Relaxed point defects in Be2Sn2AsP3 (C2)

Each is one defect in a periodic cell, named by the atoms that it adds and removes. Nearby atoms may have rearranged, and its site needn't be the most stable one. Unless it was free, the lattice is the bulk crystal's, which may come from another functional.

N in place of one P atom (As6Be12NP17Sn12, charge +2), loosely relaxed in r2SCAN:
48
Lattice="-3.7051 8.1886 -4.8901 3.7051 8.1886 4.8901 4.8297 0 -9.7909" pbc="T T T"
Be 2.21 8.361 -12.592
N 3.295 9.248 -11.479
As 4.797 6.46 -9.764
As 4.679 12 -9.8
Sn 3.056 8.321 -9.412
Sn 3.053 2.797 -9.153
Sn 3.043 13.889 -9.096
P 1.105 6.929 -8.402
Be -0.628 8.212 -7.899
Be 5.463 10.94 -7.932
Be 5.44 5.523 -7.835
P 3.602 9.904 -7.472
P 3.631 4.43 -7.304
P 3.793 15.482 -7.255
Be 1.775 5.578 -6.778
Be 1.781 10.93 -6.797
P 0.088 4.202 -6.363
P 0.071 9.609 -6.377
P 6.185 12.288 -6.355
P 6.205 6.928 -6.347
Sn 4.251 8.326 -5.606
Sn 4.263 13.714 -5.522
Sn 4.186 2.961 -5.388
As 2.455 1.103 -4.891
As 2.447 6.616 -4.889
As 2.372 11.995 -4.882
Sn 0.434 8.145 -4.366
Sn 0.583 2.851 -4.289
Sn 0.516 13.718 -4.246
P -1.404 6.674 -3.526
P 4.795 9.581 -3.466
P 4.813 4.248 -3.351
Be 3.447 11.17 -3.152
Be 3.022 5.543 -3.001
P 1.229 4.436 -2.463
P 1.212 15.352 -2.48
P 0.209 9.421 -2.172
Be -0.646 5.409 -1.91
Be 5.542 8.223 -1.894
Be -1.144 10.976 -1.78
P 3.792 6.895 -1.475
Sn 1.727 13.639 -0.727
Sn 1.852 2.826 -0.644
Sn 1.789 8.179 -0.552
As 0.113 1.08 0.119
P 2.235 4.169 1.451
P 2.365 9.613 1.455
Be 3.11 8.24 3.041

N in place of one P atom (As6Be12NP17Sn12, charge -2), loosely relaxed in r2SCAN:
48
Lattice="-3.7051 8.1886 -4.8901 3.7051 8.1886 4.8901 4.8297 0 -9.7909" pbc="T T T"
Be 1.927 8.622 -12.66
N 2.436 9.906 -11.775
P 2.467 4.163 -11.27
As 4.796 1.111 -9.823
As 4.688 6.656 -9.767
As 4.758 11.946 -9.838
Sn 2.702 8.453 -9.273
Sn 2.965 2.835 -9.172
Sn 3.042 13.765 -9.103
P 1.124 12.259 -8.404
P 1.057 6.748 -8.19
Be 5.401 5.505 -7.924
Be -0.622 8.121 -7.861
Be 5.454 10.912 -7.893
P 3.652 4.343 -7.289
P 3.655 9.839 -7.308
P 3.723 15.448 -7.29
Be 1.82 10.916 -6.799
Be 1.792 5.357 -6.734
P 0.077 9.589 -6.367
P 6.199 6.853 -6.342
Sn 4.632 2.569 -5.68
Sn 4.282 8.268 -5.511
Sn 4.258 13.759 -5.459
As 2.542 1.088 -4.895
As 2.442 6.536 -4.89
As 2.393 12.023 -4.894
Sn 0.619 2.755 -4.26
Sn 0.575 8.248 -4.278
Sn 0.544 13.745 -4.294
P -1.39 6.923 -3.408
P 4.749 9.613 -3.4
Be 3.091 5.42 -3.029
Be 2.986 10.92 -2.975
P 1.21 4.431 -2.464
P 1.095 9.889 -2.436
P 1.197 15.325 -2.443
Be -1.017 10.764 -2.036
Be -0.646 5.512 -1.88
Be 5.52 8.212 -1.881
P 3.785 6.874 -1.508
P 3.751 12.282 -1.425
Sn 1.831 2.812 -0.642
Sn 1.785 8.242 -0.641
Sn 1.806 13.701 -0.594
P 2.295 4.2 1.403
P 2.351 9.57 1.453
Be 3.054 8.178 2.981

N in place of one P atom (As6Be12NP17Sn12, charge -1, atomic moments summing to 0.6 μB), loosely relaxed in r2SCAN:
48
Lattice="-3.7051 8.1886 -4.8901 3.7051 8.1886 4.8901 4.8297 0 -9.7909" pbc="T T T"
Be 1.781 8.233 -12.788
P 2.464 9.656 -11.281
P 2.489 4.156 -11.223
As 4.772 1.151 -9.761
As 4.771 6.569 -9.783
Sn 2.942 8.324 -9.204
Sn 2.997 13.709 -9.164
Sn 3.05 3.021 -9.018
P 1.127 6.802 -8.298
Be 5.065 5.303 -7.853
Be -0.615 8.131 -7.854
Be 5.488 10.914 -7.873
N 3.612 4.455 -7.49
P 3.634 15.361 -7.358
P 3.635 9.887 -7.331
Be 2.205 5.302 -6.976
Be 1.784 10.927 -6.794
P 0.239 4.122 -6.375
P 6.127 6.772 -6.402
P 0.092 9.571 -6.36
Sn 4.151 3.005 -5.716
Sn 4.329 8.297 -5.49
Sn 4.252 13.748 -5.523
As 2.492 1.053 -4.864
As 2.508 6.523 -4.944
As 2.388 12.041 -4.87
Sn 0.62 2.744 -4.264
Sn 0.63 8.226 -4.296
Sn 0.492 13.733 -4.25
P 4.783 4.13 -3.442
P -1.334 6.885 -3.445
P 4.829 9.676 -3.405
Be 3.089 5.468 -3.003
Be 3.09 10.942 -2.978
P 1.223 4.412 -2.456
P 1.231 9.871 -2.464
P 1.208 15.319 -2.415
Be -0.637 5.483 -1.903
Be 5.493 8.221 -1.873
Be -0.638 10.918 -1.919
P 3.764 6.885 -1.466
Sn 1.856 2.783 -0.633
Sn 1.82 8.256 -0.61
Sn 1.951 13.688 -0.634
As 0.053 12.003 -0.002
P 2.235 4.135 1.479
P 2.354 9.576 1.478
Be 3.02 8.15 3.006

N in place of one P atom (As6Be12NP17Sn12, charge +1, atomic moments summing to 0.6 μB), loosely relaxed in r2SCAN:
48
Lattice="-3.7051 8.1886 -4.8901 3.7051 8.1886 4.8901 4.8297 0 -9.7909" pbc="T T T"
Be 2.259 8.381 -12.644
N 3.381 9.283 -11.591
As 4.673 12.002 -9.806
As 4.701 6.535 -9.744
Sn 2.93 8.455 -9.478
Sn 3.056 2.804 -9.131
Sn 3.001 13.868 -9.075
P 1.099 6.915 -8.37
Be -0.643 8.202 -7.908
Be 5.444 10.944 -7.921
Be 5.39 5.527 -7.842
P 3.588 9.913 -7.454
P 3.796 15.48 -7.259
P 3.646 4.36 -7.242
Be 1.823 5.524 -6.79
Be 1.776 10.955 -6.788
P 0.071 9.602 -6.381
P 0.081 4.193 -6.35
P 6.204 6.914 -6.342
P 6.176 12.291 -6.343
Sn 4.257 8.318 -5.611
Sn 4.261 13.729 -5.505
Sn 4.421 2.761 -5.386
As 2.431 1.125 -4.876
As 2.476 6.575 -4.897
As 2.37 12.004 -4.868
Sn 0.477 8.12 -4.389
Sn 0.582 2.84 -4.278
Sn 0.511 13.731 -4.25
P -1.38 6.677 -3.527
P 4.791 9.577 -3.466
P 4.777 4.236 -3.349
Be 3.442 11.165 -3.14
Be 3.037 5.526 -2.978
P 1.197 15.352 -2.469
P 1.216 4.44 -2.45
P 0.28 9.445 -2.235
Be -0.652 5.424 -1.881
Be 5.538 8.233 -1.868
Be -1.137 11 -1.819
P 3.767 6.909 -1.459
Sn 1.731 13.643 -0.72
Sn 1.854 2.823 -0.644
Sn 1.759 8.178 -0.536
As 0.104 1.082 0.108
P 2.22 4.199 1.437
P 2.34 9.627 1.462
Be 3.088 8.243 3.038

N in place of one P atom (As16Be32NP47Sn32), relaxed in r2SCAN:
128
Lattice="4.8297 10.9181 -9.7909 -4.8297 10.9181 9.7909 14.6548 0 -4.9062" pbc="T T T"
P 18.266 9.874 -12.252
Be 16.432 10.933 -11.686
P 14.738 9.594 -11.27
Sn 12.807 10.987 -10.428
As 10.964 9.284 -9.791
Sn 15.225 8.254 -9.184
Sn 9.103 10.986 -9.173
Sn 15.221 13.707 -9.176
P 13.289 6.864 -8.342
P 7.164 9.6 -8.331
P 13.288 12.318 -8.335
Be 11.584 8.196 -7.894
Be 5.455 10.934 -7.895
Be 11.58 13.652 -7.896
P 15.847 4.41 -7.353
P 9.731 7.151 -7.351
P 15.856 9.859 -7.353
P 9.723 12.609 -7.355
P 15.856 15.329 -7.358
Be 14.008 5.471 -6.789
Be 7.889 8.196 -6.787
Be 14.017 10.917 -6.795
Be 7.876 13.653 -6.806
Be 14.015 16.373 -6.794
P 6.2 6.855 -6.363
P 12.316 9.594 -6.373
P 6.161 12.357 -6.389
P 12.319 15.042 -6.367
P 12.335 4.138 -6.312
Sn 4.216 13.859 -5.678
Sn 10.389 5.539 -5.53
Sn 4.268 8.252 -5.531
Sn 10.385 10.99 -5.539
Sn 10.383 16.433 -5.531
As 14.629 1.146 -4.869
As 8.557 3.82 -4.893
As 2.428 6.547 -4.892
As 14.622 6.506 -4.862
As 8.547 9.281 -4.89
As 2.458 12.064 -4.927
As 8.536 14.732 -4.9
Sn 6.693 5.517 -4.278
Sn 12.801 8.252 -4.292
Sn 6.667 11.002 -4.287
Sn 12.81 13.708 -4.281
Sn 6.69 16.454 -4.278
Sn 12.811 19.168 -4.279
Sn 12.858 2.943 -4.127
P 4.738 15.061 -3.493
P 10.909 1.443 -3.421
P 4.755 4.128 -3.44
P 10.96 6.771 -3.406
P 4.757 9.582 -3.438
P 10.873 12.318 -3.444
P 10.872 17.777 -3.445
Be 9.182 2.736 -2.983
Be 3.043 5.454 -2.993
Be 9.212 8.141 -2.987
Be 3.063 10.927 -3.002
Be 9.166 13.649 -3
Be 3.05 16.392 -2.996
Be 9.168 19.115 -3.004
P 7.327 1.689 -2.454
N 13.444 4.301 -2.462
P 7.333 7.129 -2.457
P 13.438 9.862 -2.46
P 7.317 12.597 -2.456
P 13.437 15.327 -2.461
P 7.318 18.068 -2.455
Be 11.992 5.221 -2.007
Be 5.48 2.731 -1.894
Be 5.482 8.176 -1.889
Be 11.601 10.914 -1.902
Be 5.468 13.64 -1.918
Be 11.596 16.376 -1.901
Be 5.476 19.113 -1.89
P 3.785 1.394 -1.472
P 10.005 4.114 -1.493
P 3.775 6.843 -1.461
P 9.914 9.571 -1.479
P 3.784 12.31 -1.465
P 9.903 15.042 -1.473
P 3.785 17.776 -1.464
Sn 8.028 5.506 -0.658
Sn 1.857 2.788 -0.631
Sn 1.834 8.215 -0.61
Sn 7.978 10.97 -0.641
Sn 1.854 13.713 -0.632
Sn 7.975 16.445 -0.64
Sn 1.854 19.174 -0.627
As 6.137 3.825 -0.004
As 6.132 9.271 -0.001
As 0.014 12.007 0.005
As 6.133 14.74 0.002
As 0.014 17.466 0.006
Sn 4.228 5.504 0.635
Sn 10.414 8.216 0.591
Sn 4.27 10.968 0.623
Sn 10.396 13.711 0.615
Sn 4.275 16.445 0.624
P 8.468 6.848 1.443
P 8.46 12.315 1.449
P 2.247 4.123 1.473
P 2.328 9.575 1.461
P 2.342 15.048 1.458
Be 6.747 8.176 1.892
Be 0.629 10.915 1.906
Be 6.763 13.639 1.928
Be 0.633 16.377 1.905
Be 0.238 5.229 2.008
P 4.886 7.126 2.44
P 11.018 9.858 2.429
P 4.902 12.595 2.441
Be 3.015 8.134 2.983
Be 9.165 10.926 3.004
Be 3.064 13.649 3.005
P 1.28 6.762 3.392
P 7.485 9.576 3.421
P 1.372 12.313 3.428
Sn -0.551 8.253 4.277
Sn 5.578 10.999 4.269
Sn -0.56 13.708 4.262
As -2.359 6.505 4.863
As 3.712 9.274 4.881
As -2.403 12.005 4.898
Sn 1.865 10.988 5.518
P -0.071 9.599 6.359
Be -1.787 10.917 6.799
